Relaxed structures: R-3m RbTbSe2(10-11) on I-42d CuAlSe2(110)

4 cells of RbTbSe2(10-11) on 3 of CuAlSe2(110), with [01-1-1] along [1-10]; the film is strained by +1.4% and −4.7% in the plane and +1.1% along its normal. The learned potential PET-MAD placed the film on the substrate, for up to three pairs of terminations. DFT then relaxed up to 6 Å on each side of the interface, with the rest of the substrate held and the rest of the film rigid, and the same atoms of each slab alone.

The interface (36 Al, 36 Cu, 20 Rb, 112 Se and 20 Tb atoms), relaxed in r2SCAN+rVV10:
224
Lattice="4.59 6.4109 0 -15.7264 6.4109 0 0 0 56" pbc="T T F"
Se -3.34 2.434 6.844
Se -12.294 8.845 6.844
Se -5.522 8.845 6.844
Se -7.859 5.699 7.24
Se -1.087 5.699 7.24
Se -10.041 12.11 7.24
Cu -8.258 3.404 7.851
Cu -1.486 3.404 7.851
Al -12.653 6.84 7.885
Al -5.881 6.84 7.885
Al 0.891 6.84 7.885
Cu -10.44 9.815 7.851
Cu -4.232 2.913 8.987
Cu -13.186 9.324 8.987
Cu -6.414 9.324 8.987
Se 0.108 2.388 9.248
Se -11.206 5.476 9.177
Se -4.434 5.477 9.177
Se 2.338 5.477 9.177
Al -9 6.397 9.192
Al -2.228 6.397 9.192
Al 4.545 6.397 9.192
Se -8.847 8.799 9.248
Se -2.075 8.799 9.248
Cu -12.331 6.386 11.1
Cu -5.559 6.386 11.1
Cu 1.213 6.386 11.1
Se -3.317 2.397 11.181
Al -7.829 3.22 11.158
Al -1.056 3.22 11.158
Se -7.846 5.612 11.173
Se -1.074 5.612 11.173
Se -12.271 8.808 11.181
Se -5.499 8.808 11.181
Al -10.011 9.631 11.158
Se -10.028 12.023 11.173
Cu 0 0 13.136
Se 0.033 2.411 13.128
Al -4.477 3.205 13.136
Al 2.295 3.206 13.136
Se -11.226 5.603 13.144
Se -4.454 5.603 13.144
Se 2.318 5.603 13.144
Cu -8.954 6.411 13.136
Cu -2.182 6.411 13.136
Se -8.921 8.822 13.128
Se -2.149 8.822 13.128
Al -6.659 9.616 13.136
Se -3.362 2.397 15.099
Cu -7.863 3.205 15.107
Cu -1.091 3.206 15.107
Se -7.83 5.616 15.116
Se -1.058 5.616 15.116
Al -12.34 6.411 15.107
Al -5.568 6.411 15.107
Al 1.204 6.411 15.107
Se -12.317 8.809 15.099
Se -5.545 8.809 15.099
Cu -10.045 9.616 15.107
Se -10.012 12.027 15.116
Al 0 0 17.078
Se 0.023 2.397 17.087
Cu -4.477 3.205 17.078
Cu 2.295 3.206 17.078
Se -11.216 5.616 17.07
Se -4.444 5.616 17.07
Se 2.328 5.616 17.07
Al -8.954 6.411 17.078
Al -2.182 6.411 17.078
Se -8.931 8.809 17.087
Se -2.159 8.809 17.087
Cu -6.659 9.616 17.078
Al -7.863 3.205 19.05
Al -1.091 3.206 19.05
Se -7.84 5.603 19.042
Se -1.068 5.603 19.042
Cu -12.34 6.411 19.05
Cu -5.568 6.411 19.05
Cu 1.204 6.411 19.05
Al -10.045 9.616 19.05
Se -10.022 12.014 19.042
Se -3.353 2.411 19.058
Se -12.307 8.822 19.058
Se -5.535 8.822 19.058
Cu 0 0 21.021
Se 0.033 2.411 21.013
Al -4.477 3.205 21.021
Al 2.295 3.206 21.021
Se -11.226 5.603 21.029
Se -4.454 5.603 21.029
Se 2.318 5.603 21.029
Cu -8.954 6.411 21.021
Cu -2.182 6.411 21.021
Se -8.921 8.822 21.013
Se -2.149 8.822 21.013
Al -6.659 9.616 21.021
Se -3.362 2.397 22.984
Cu -7.863 3.205 22.992
Cu -1.091 3.206 22.992
Se -7.83 5.616 23
Se -1.058 5.616 23
Al -12.34 6.411 22.992
Al -5.568 6.411 22.992
Al 1.204 6.411 22.992
Se -12.317 8.809 22.984
Se -5.545 8.809 22.984
Cu -10.045 9.616 22.992
Se -10.012 12.027 23
Al -0.041 0.048 24.913
Se 0.059 2.43 24.93
Se -11.171 5.593 24.917
Se -4.374 5.607 24.936
Se -2.148 8.809 24.932
Cu -4.478 3.197 24.988
Se 2.322 5.611 24.982
Al -8.899 6.407 24.977
Al -2.091 6.409 25.02
Se -8.99 8.816 24.994
Cu -13.381 9.602 25.036
Cu -6.664 9.561 25.102
Se -3.249 2.331 26.847
Se -10.087 11.966 26.846
Al -1.046 3.269 26.903
Se -7.714 5.572 26.891
Al -10.304 9.554 26.919
Se -0.949 5.655 26.989
Cu -12.335 6.211 26.975
Se -5.425 8.577 26.953
Al -3.216 9.56 26.954
Se -12.509 8.718 27.121
Cu -5.282 6.05 27.155
Cu 1.423 6.316 27.18
Al -7.093 10.114 27.677
Cu -0.589 0.242 28.148
Al -4.684 3.67 28.145
Cu -9.321 6.69 28.208
Se -1.984 8.877 28.833
Se -8.947 8.969 28.799
Se -0.214 2.456 28.942
Se -11.196 5.552 28.948
Al 2.04 3.268 29.119
Se -4.174 5.626 29.219
Cu -1.871 6.392 29.192
Se 2.296 5.606 29.317
Rb -9.595 12.178 30.543
Rb -6.344 7.749 30.601
Se -0.838 6.076 31.343
Se -13.433 9.024 31.398
Se -3.729 9.113 31.837
Se -11.033 5.878 32.012
Tb 1.67 5.447 32.416
Tb -1.18 8.541 32.694
Tb -8.544 5.19 32.92
Tb -11.059 8.455 32.862
Se -2.97 1.636 33.476
Se -5.752 4.87 33.545
Se -11.288 11.277 33.473
Se -8.372 8.037 33.571
Rb -2.45 4.792 34.003
Rb 0.338 1.607 34.13
Rb -5.158 7.912 34.488
Rb -8.023 11.146 34.492
Se 0.902 4.682 35.108
Se -1.872 7.837 35.303
Se -12.058 7.891 35.345
Se -9.278 4.636 35.473
Tb -6.525 4.161 36.244
Tb 0.824 7.374 36.173
Tb -12.161 10.632 36.183
Tb -9.323 7.387 36.286
Se -1.115 0.457 37.206
Se -3.9 3.662 37.206
Se -6.684 6.868 37.206
Se -9.468 10.073 37.206
Rb -0.603 3.56 38.044
Rb -13.546 6.766 38.044
Rb -3.388 6.766 38.044
Rb -6.172 9.971 38.044
Se -7.463 3.457 38.884
Se -10.247 6.663 38.884
Se -0.089 6.663 38.884
Se -13.031 9.868 38.884
Tb -4.776 2.925 39.868
Tb -7.561 6.131 39.868
Tb 2.598 6.131 39.868
Tb -10.345 9.336 39.868
Se -2.092 2.394 40.853
Se -4.876 5.599 40.853
Se -7.66 8.805 40.853
Se -10.444 12.01 40.853
Rb 1.205 2.292 41.691
Rb -11.738 5.497 41.691
Rb -1.579 5.497 41.691
Rb -4.364 8.703 41.691
Se -8.439 5.394 42.531
Se 1.719 5.394 42.531
Se -11.223 8.6 42.531
Se -1.065 8.6 42.531
Tb -3.002 1.669 43.505
Tb -5.797 4.86 43.514
Tb -8.571 8.08 43.505
Tb -11.365 11.271 43.514
Se -0.261 1.198 44.386
Se -3.07 4.412 44.402
Se -5.829 7.609 44.386
Se -8.638 10.823 44.402
Rb -9.927 4.339 45.43
Rb 0.231 4.339 45.43
Rb -12.669 7.479 45.501
Rb -2.511 7.479 45.501
Se -6.63 4.199 46.223
Se -9.386 7.453 46.179
Se 0.772 7.453 46.179
Se -12.199 10.61 46.223
Tb -1.061 0.596 46.952
Tb -3.783 3.802 47.003
Tb -6.63 7.007 46.952
Tb -9.351 10.213 47.003
Se -1.355 3.09 48.154
Se -14.414 6.265 48.223
Se -4.256 6.265 48.223
Se -6.923 9.501 48.154
Rb 1.811 3.003 49.181
Rb -3.757 9.414 49.181

The strained slab of R-3m RbTbSe2(10-11) alone (20 Rb, 40 Se and 20 Tb atoms), relaxed in r2SCAN+rVV10:
80
Lattice="4.59 6.4109 0 -15.7264 6.4109 0 0 0 32" pbc="T T F"
Rb -14.127 6.072 6.684
Rb -3.976 6.07 6.691
Se -10.973 5.973 7.721
Se -0.817 5.971 7.722
Se -13.652 9.204 7.656
Se -3.496 9.203 7.658
Tb -8.542 5.27 8.889
Tb 1.616 5.27 8.888
Tb -11.27 8.474 8.931
Tb -1.113 8.472 8.931
Se -5.697 4.874 9.649
Se -11.265 11.286 9.649
Se -2.946 1.621 9.696
Se -8.513 8.033 9.696
Rb 0.328 1.597 10.366
Rb -2.406 4.731 10.449
Rb -5.24 8.006 10.374
Rb -7.974 11.144 10.448
Se -9.27 4.649 11.477
Se 0.889 4.649 11.476
Se -12.08 7.865 11.488
Se -1.922 7.864 11.489
Tb -6.542 4.202 12.375
Tb -9.335 7.396 12.379
Tb 0.823 7.395 12.379
Tb -12.11 10.613 12.375
Se -1.111 0.468 13.35
Se -3.895 3.674 13.35
Se -6.679 6.879 13.35
Se -9.463 10.085 13.35
Rb -0.599 3.572 14.188
Rb -13.541 6.777 14.188
Rb -3.383 6.777 14.188
Rb -6.167 9.982 14.188
Se -7.459 3.469 15.028
Se -10.243 6.674 15.028
Se -0.085 6.674 15.028
Se -13.027 9.88 15.028
Tb -4.772 2.937 16.012
Tb -7.556 6.142 16.012
Tb 2.602 6.142 16.012
Tb -10.34 9.348 16.012
Se -2.087 2.405 16.997
Se -4.871 5.611 16.997
Se -7.655 8.816 16.997
Se -10.44 12.021 16.997
Rb 1.209 2.303 17.835
Rb -11.733 5.509 17.835
Rb -1.575 5.509 17.835
Rb -4.359 8.714 17.835
Se -8.435 5.406 18.675
Se 1.723 5.406 18.675
Se -11.219 8.611 18.675
Se -1.061 8.611 18.675
Tb -2.998 1.68 19.649
Tb -8.566 8.091 19.649
Tb -5.792 4.871 19.658
Tb -11.36 11.282 19.658
Se -0.257 1.209 20.53
Se -3.065 4.424 20.545
Se -5.825 7.62 20.53
Se -8.634 10.835 20.545
Rb -9.923 4.351 21.574
Rb 0.236 4.351 21.574
Rb -12.665 7.49 21.645
Rb -2.507 7.49 21.645
Se -9.382 7.464 22.323
Se 0.777 7.464 22.323
Se -6.626 4.21 22.367
Se -12.194 10.621 22.367
Tb -1.057 0.607 23.096
Tb -3.778 3.813 23.147
Tb -6.625 7.018 23.096
Tb -9.346 10.224 23.147
Se -1.35 3.101 24.298
Se -6.918 9.512 24.298
Se -14.41 6.276 24.367
Se -4.251 6.276 24.367
Rb 1.816 3.014 25.325
Rb -3.752 9.425 25.325
